Relaxed surfaces of Ru2FeSi (Fm-3m)

Miller indices refer to the conventional cell with roughly a = 5.9 Å. A slab's termination, or an adsorbate's site, needn't be the most stable one. Unless it was free, the lattice is the bulk crystal's, which may come from another functional.

A (111) slab (4 Fe, 8 Ru and 4 Si atoms, net moment 16.3 μB), relaxed in r2SCAN with the first 6 atoms held:
16
Lattice="4.1523 0 0 -2.0761 3.596 0 0 0 27.1337" pbc="T T F"
Ru 0 0 11.448
Fe 0 2.397 12.295
Ru 2.076 1.199 13.143
Si 0 0 13.991
Ru 0 2.397 14.838
Fe 2.076 1.199 15.686
Si 0 2.397 7.452
Ru 2.076 1.199 8.173
Fe 0 0 8.735
Ru 0 2.397 9.821
Si 2.076 1.199 10.607
Ru 0 0 16.525
Si 0 2.397 17.374
Ru 2.076 1.199 18.194
Fe 0 0 19.065
Ru 0 2.397 19.789
